Relaxed point defects in GeSSe (I212121)

Each is one defect in a periodic cell, named by the atoms that it adds and removes. Nearby atoms may have rearranged, and its site needn't be the most stable one. Unless it was free, the lattice is the bulk crystal's, which may come from another functional.

One Se vacancy (Ge16S16Se15, charge -1, atomic moments summing to 0.7 μB), relaxed in r2SCAN:
47
Lattice="0 11.4425 0 11.8626 0 0 5.9313 5.7213 -9.2859" pbc="T T T"
Se 16.299 8.556 -9.266
Se 16.33 14.23 -9.218
Ge 6.189 12.745 -8.322
Ge 11.855 7.139 -8.12
Ge 5.947 7.162 -8.089
Ge 11.842 12.895 -8.141
S 10.558 5.721 -6.973
S 7.243 8.616 -6.984
S 13.141 8.585 -6.992
S 4.721 11.473 -7.009
S 10.553 11.457 -6.984
S 7.261 14.342 -7.015
S 13.157 14.296 -6.977
S 4.652 5.743 -6.945
Ge 5.952 4.255 -5.859
Ge 11.873 4.295 -5.844
Ge 5.906 10.021 -5.844
Ge 11.851 10.021 -5.849
Se 4.418 2.895 -4.669
Se 10.378 2.899 -4.656
Se 10.378 8.613 -4.653
Se 13.375 11.389 -4.69
Se 7.381 5.686 -4.602
Se 13.336 5.694 -4.638
Se 4.472 8.592 -4.608
Se 7.409 11.409 -4.64
Ge 8.91 4.306 -3.454
Ge 8.894 10.013 -3.455
Ge 2.978 4.308 -3.428
Ge 2.942 9.958 -3.425
S 4.241 11.462 -2.361
S 1.643 2.883 -2.309
S 7.617 2.871 -2.313
S 10.207 5.742 -2.317
S 7.612 8.581 -2.311
S 10.207 11.449 -2.332
S 4.153 5.766 -2.249
S 1.627 8.63 -2.241
Ge 2.952 1.438 -1.21
Ge 8.91 1.426 -1.188
Ge 8.924 7.173 -1.149
Ge 2.695 7.036 -0.936
Se 4.422 8.516 -0.052
Se 1.481 0.038 -0.007
Se 7.412 0.013 -0.019
Se 4.454 2.83 -0.026
Se 7.407 5.751 -0.013
